Relaxed structures: P-6m2 MoP(10-11) on P4mm PbTiO3(100)

5 cells of MoP(10-11) on 4 of PbTiO3(100), with [10-1-2] along [001]; the film is strained by −2.4% and −3.5% in the plane and +1.9% along its normal. The learned potential PET-MAD placed the film on the substrate, for up to three pairs of terminations. DFT then relaxed up to 6 Å on each side of the interface, with the rest of the substrate held and the rest of the film rigid, and the same atoms of each slab alone.

The interface (30 Mo, 60 O, 30 P, 20 Pb and 20 Ti atoms), relaxed in r2SCAN+rVV10:
160
Lattice="0 8.2659 0 -7.7907 -4.1329 0 0 0 44.8" pbc="T T F"
O -5.845 -1.552 7.094
Pb -7.781 -0.173 7.106
Pb -3.886 -0.173 7.106
O -5.845 2.581 7.094
O -1.95 2.581 7.094
Pb -7.781 3.959 7.106
Pb -3.886 3.959 7.106
O -1.95 6.714 7.094
Ti -5.839 -1.919 8.942
Ti -5.839 2.214 8.942
Ti -1.944 2.214 8.942
Ti -1.944 6.347 8.942
O -3.898 -1.554 8.974
O -5.849 0.439 8.955
O -1.954 0.439 8.955
O -3.898 2.579 8.974
O -0.002 2.579 8.974
O -5.849 4.572 8.955
O -1.954 4.572 8.955
O -0.002 6.711 8.974
O -5.847 -1.575 10.946
O -5.847 2.558 10.946
O -1.951 2.558 10.946
O -1.951 6.691 10.946
Pb -7.783 -0.015 10.97
Pb -3.887 -0.014 10.97
Pb -7.783 4.118 10.97
Pb -3.887 4.118 10.97
Ti -5.843 -1.902 12.88
O -3.895 -1.59 12.88
O -5.843 0.443 12.88
O -1.948 0.443 12.88
Ti -5.843 2.231 12.88
Ti -1.948 2.231 12.88
O -3.895 2.542 12.88
O 0 2.542 12.88
O -5.843 4.576 12.88
O -1.948 4.576 12.88
Ti -1.948 6.364 12.88
O 0 6.676 12.88
O -5.843 -1.59 14.828
Pb -3.895 0.016 14.828
Pb 0 0.016 14.828
O -5.843 2.542 14.828
O -1.948 2.542 14.828
Pb -3.895 4.149 14.828
Pb 0 4.149 14.828
O -1.948 6.676 14.828
Ti -5.843 -1.902 16.776
O -3.895 -1.59 16.776
O -5.843 0.443 16.776
O -1.948 0.443 16.776
Ti -5.843 2.231 16.776
Ti -1.948 2.231 16.776
O -3.895 2.542 16.776
O 0 2.542 16.776
O -5.843 4.576 16.776
O -1.948 4.576 16.776
Ti -1.948 6.364 16.776
O 0 6.676 16.776
O -5.843 -1.59 18.723
Pb -3.895 0.016 18.723
Pb 0 0.016 18.723
O -5.843 2.542 18.723
O -1.948 2.542 18.723
Pb -3.895 4.149 18.723
Pb 0 4.149 18.723
O -1.948 6.676 18.723
O -7.769 2.551 20.622
O -3.917 2.551 20.621
Ti -5.846 -1.904 20.677
O -3.87 -1.599 20.696
O -1.957 0.445 20.68
O -5.842 0.457 20.671
Ti -5.843 2.236 20.653
Ti -1.972 2.228 20.671
O -0.025 2.534 20.692
O -5.843 4.584 20.665
O -1.939 4.58 20.68
Ti -1.923 6.364 20.672
O -5.844 -1.583 22.584
Pb -3.881 0.001 22.587
Pb -0.006 0.054 22.61
O -2.128 2.529 22.616
Pb -0.026 4.138 22.589
Pb -3.892 4.191 22.603
O -1.764 6.662 22.62
O -5.841 2.56 22.671
O -3.857 -1.852 24.188
O -0.042 2.287 24.192
Ti -5.855 -1.778 24.554
O -5.841 0.39 24.552
O -2.251 0.398 24.614
Ti -5.84 2.271 24.583
Ti -1.896 2.28 24.563
O -1.636 4.536 24.613
Ti -2.019 6.416 24.565
O -7.689 2.912 24.734
O -3.98 2.91 24.723
O -5.834 4.676 25.099
Mo -7.339 4.166 26.607
Mo -4.334 4.16 26.601
Mo -5.829 0.016 26.668
Mo -2.653 0.102 26.674
Mo -1.238 4.235 26.669
P -7.431 -1.695 26.889
P -4.235 -1.703 26.887
P -2.692 2.457 27.018
P -1.189 6.592 27.016
P -5.835 2.36 27.087
Mo -5.83 -2.309 28.743
Mo -7.415 1.811 28.789
Mo -4.247 1.812 28.789
Mo -1.138 1.811 28.761
Mo -2.726 5.948 28.765
P -5.834 0.033 29.125
P -2.712 0.034 29.146
P -7.369 4.175 29.08
P -4.292 4.175 29.087
P -1.162 4.163 29.142
Mo -7.39 -0.524 30.911
Mo -4.277 -0.523 30.913
Mo -1.143 -0.524 30.895
Mo -5.833 3.609 30.895
Mo -2.731 3.613 30.898
P -5.831 -2.307 31.222
P -1.158 1.829 31.24
P -2.712 5.964 31.242
P -7.385 1.83 31.253
P -4.276 1.833 31.254
Mo -7.388 -2.869 33.029
Mo -5.83 1.264 33.029
Mo -2.713 1.264 33.029
Mo -4.272 5.397 33.029
Mo -1.155 5.397 33.029
P -7.389 -0.516 33.385
P -4.273 -0.516 33.385
P -1.157 -0.516 33.385
P -5.831 3.617 33.385
P -2.715 3.617 33.385
Mo -5.83 -1.105 35.146
Mo -2.714 -1.105 35.146
Mo -7.388 3.028 35.146
Mo -4.272 3.028 35.146
Mo -1.156 3.028 35.146
P -7.388 -2.897 35.513
P -5.83 1.236 35.513
P -2.714 1.236 35.513
P -4.272 5.369 35.513
P -1.156 5.369 35.513
Mo -7.387 0.58 37.171
Mo -4.271 0.58 37.171
Mo -1.155 0.58 37.171
Mo -5.829 4.713 37.171
Mo -2.713 4.713 37.171
P -5.83 -1.185 37.714
P -2.713 -1.185 37.714
P -7.388 2.948 37.714
P -4.272 2.948 37.714
P -1.155 2.948 37.714

The strained slab of P-6m2 MoP(10-11) alone (30 Mo and 30 P atoms), relaxed in r2SCAN+rVV10:
60
Lattice="0 8.2659 0 -7.7907 -4.1329 0 0 0 24" pbc="T T F"
P -7.395 -1.723 6.447
P -4.279 -1.723 6.449
P -5.836 2.41 6.447
P -2.72 2.409 6.447
P -1.162 6.542 6.449
Mo -5.842 0.062 6.593
Mo -2.725 0.062 6.593
Mo -7.399 4.195 6.593
Mo -4.283 4.195 6.593
Mo -1.167 4.195 6.593
Mo -5.837 -2.353 8.555
Mo -7.395 1.78 8.555
Mo -4.279 1.78 8.555
Mo -1.163 1.78 8.555
Mo -2.721 5.913 8.555
P -5.839 0.014 8.89
P -2.722 0.014 8.89
P -7.397 4.147 8.89
P -4.28 4.147 8.89
P -1.164 4.147 8.89
Mo -7.393 -0.575 10.69
Mo -4.277 -0.575 10.69
Mo -1.16 -0.575 10.69
Mo -5.835 3.558 10.69
Mo -2.718 3.558 10.69
P -5.836 -2.355 10.996
P -7.394 1.778 10.996
P -4.277 1.778 10.996
P -1.161 1.777 10.996
P -2.719 5.91 10.996
Mo -7.391 -2.94 12.798
Mo -5.833 1.193 12.798
Mo -2.717 1.193 12.798
Mo -4.275 5.326 12.798
Mo -1.159 5.326 12.798
P -7.393 -0.587 13.154
P -4.276 -0.587 13.154
P -1.16 -0.587 13.154
P -5.834 3.546 13.154
P -2.718 3.546 13.154
Mo -5.834 -1.176 14.915
Mo -2.717 -1.176 14.915
Mo -7.392 2.957 14.915
Mo -4.276 2.957 14.915
Mo -1.159 2.957 14.915
P -7.392 -2.968 15.281
P -5.834 1.165 15.281
P -2.717 1.165 15.281
P -4.276 5.298 15.281
P -1.159 5.298 15.281
Mo -7.391 0.509 16.94
Mo -4.274 0.509 16.94
Mo -1.158 0.509 16.94
Mo -5.832 4.642 16.94
Mo -2.716 4.642 16.94
P -5.833 -1.256 17.483
P -2.717 -1.256 17.483
P -7.391 2.877 17.483
P -4.275 2.877 17.483
P -1.159 2.877 17.483

The interface (30 Mo, 60 O, 30 P, 20 Pb and 20 Ti atoms), relaxed in r2SCAN+rVV10:
160
Lattice="0 8.2659 0 -7.7907 -4.1329 0 0 0 44.8" pbc="T T F"
O -7.788 -1.623 7.013
O -3.892 -1.623 7.013
O -7.788 2.51 7.013
O -3.892 2.51 7.013
O -5.842 0.468 7.123
O -1.947 0.468 7.123
O -5.842 4.601 7.123
O -1.947 4.601 7.123
Ti -5.845 -1.897 7.202
Ti -5.845 2.236 7.202
Ti -1.95 2.236 7.202
Ti -1.95 6.369 7.202
Pb -3.896 0.076 8.866
Pb 0 0.076 8.866
Pb -3.896 4.209 8.866
Pb 0 4.209 8.866
O -5.843 -1.621 9.011
O -5.843 2.512 9.011
O -1.948 2.512 9.011
O -1.948 6.645 9.011
Ti -5.849 -1.906 10.997
O -7.79 -1.584 10.974
O -3.894 -1.584 10.974
O -5.844 0.461 10.977
O -1.949 0.462 10.977
Ti -5.849 2.227 10.997
Ti -1.954 2.227 10.997
O -7.79 2.549 10.974
O -3.894 2.549 10.974
O -5.844 4.594 10.977
O -1.949 4.594 10.977
Ti -1.954 6.36 10.997
O -5.843 -1.59 12.911
Pb -3.895 0.016 12.911
Pb 0 0.016 12.911
O -5.843 2.542 12.911
O -1.948 2.542 12.911
Pb -3.895 4.149 12.911
Pb 0 4.149 12.911
O -1.948 6.676 12.911
Ti -5.843 -1.902 14.858
O -3.895 -1.59 14.858
O -5.843 0.443 14.858
O -1.948 0.443 14.858
Ti -5.843 2.231 14.858
Ti -1.948 2.231 14.858
O -3.895 2.542 14.858
O 0 2.542 14.858
O -5.843 4.576 14.858
O -1.948 4.576 14.858
Ti -1.948 6.364 14.858
O 0 6.676 14.858
O -5.843 -1.59 16.806
Pb -3.895 0.016 16.806
Pb 0 0.016 16.806
O -5.843 2.542 16.806
O -1.948 2.542 16.806
Pb -3.895 4.149 16.806
Pb 0 4.149 16.806
O -1.948 6.676 16.806
Ti -5.843 -1.902 18.753
O -3.895 -1.59 18.753
O -5.843 0.443 18.753
O -1.948 0.443 18.753
Ti -5.843 2.231 18.753
Ti -1.948 2.231 18.753
O -3.895 2.542 18.753
O 0 2.542 18.753
O -5.843 4.576 18.753
O -1.948 4.576 18.753
Ti -1.948 6.364 18.753
O 0 6.676 18.753
O -5.845 -1.585 20.698
Pb -3.884 0.001 20.657
Pb -0.014 0.017 20.671
O -1.942 2.543 20.695
O -5.843 2.554 20.673
Pb -3.881 4.149 20.671
Pb -0.01 4.135 20.655
O -1.953 6.678 20.693
O -5.842 0.44 22.602
O -1.929 0.443 22.648
Ti -5.841 2.235 22.612
O -7.77 2.504 22.557
O -3.917 2.509 22.563
O -5.844 4.58 22.643
O -1.959 4.571 22.646
Ti -5.841 -1.888 22.675
O -3.877 -1.622 22.653
Ti -1.969 2.24 22.691
O -0.016 2.513 22.66
Ti -1.922 6.368 22.686
Pb -7.782 0.093 24.365
Pb -3.881 0.077 24.373
Pb -7.731 -4.09 24.469
Pb -3.949 4.178 24.464
O -5.837 -1.464 24.593
O -5.849 2.47 24.603
O -2.152 2.535 24.619
O -1.755 6.658 24.614
Mo -5.849 2.468 26.752
Mo -2.627 2.523 26.832
Mo -1.296 6.655 26.833
Mo -4.407 -1.586 27.049
Mo -7.316 -1.591 27.051
P -1.098 0.737 27.083
P -7.456 0.784 27.116
P -4.24 0.781 27.107
P -5.86 4.801 27.051
P -2.819 4.871 27.103
Mo -2.725 0.131 28.946
Mo -1.19 4.265 28.949
Mo -5.851 0.154 28.966
Mo -7.412 4.237 28.951
Mo -4.298 4.237 28.951
P -7.407 -1.651 29.349
P -4.304 -1.647 29.348
P -5.856 2.476 29.281
P -2.726 2.474 29.284
P -1.195 6.611 29.28
Mo -5.853 -2.21 31.106
Mo -7.416 1.929 31.093
Mo -4.293 1.931 31.095
Mo -1.182 1.925 31.096
Mo -2.736 6.058 31.095
P -2.738 0.143 31.418
P -5.855 0.152 31.422
P -7.414 4.273 31.421
P -4.293 4.274 31.423
P -1.181 4.276 31.418
Mo -7.411 -0.425 33.215
Mo -4.295 -0.425 33.215
Mo -1.179 -0.425 33.215
Mo -5.853 3.708 33.215
Mo -2.737 3.708 33.215
P -5.855 -2.205 33.571
P -7.413 1.928 33.571
P -4.297 1.928 33.571
P -1.181 1.928 33.571
P -2.739 6.061 33.571
Mo -7.412 -2.794 35.332
Mo -5.854 1.339 35.332
Mo -2.738 1.339 35.332
Mo -4.296 5.472 35.332
Mo -1.179 5.472 35.332
P -7.412 -0.453 35.698
P -4.296 -0.453 35.698
P -1.18 -0.453 35.698
P -5.854 3.68 35.698
P -2.738 3.68 35.698
Mo -5.853 -1.109 37.357
Mo -2.736 -1.109 37.357
Mo -7.411 3.024 37.357
Mo -4.295 3.024 37.357
Mo -1.178 3.024 37.357
P -7.412 -2.873 37.9
P -5.853 1.259 37.9
P -2.737 1.259 37.9
P -4.295 5.392 37.9
P -1.179 5.392 37.9
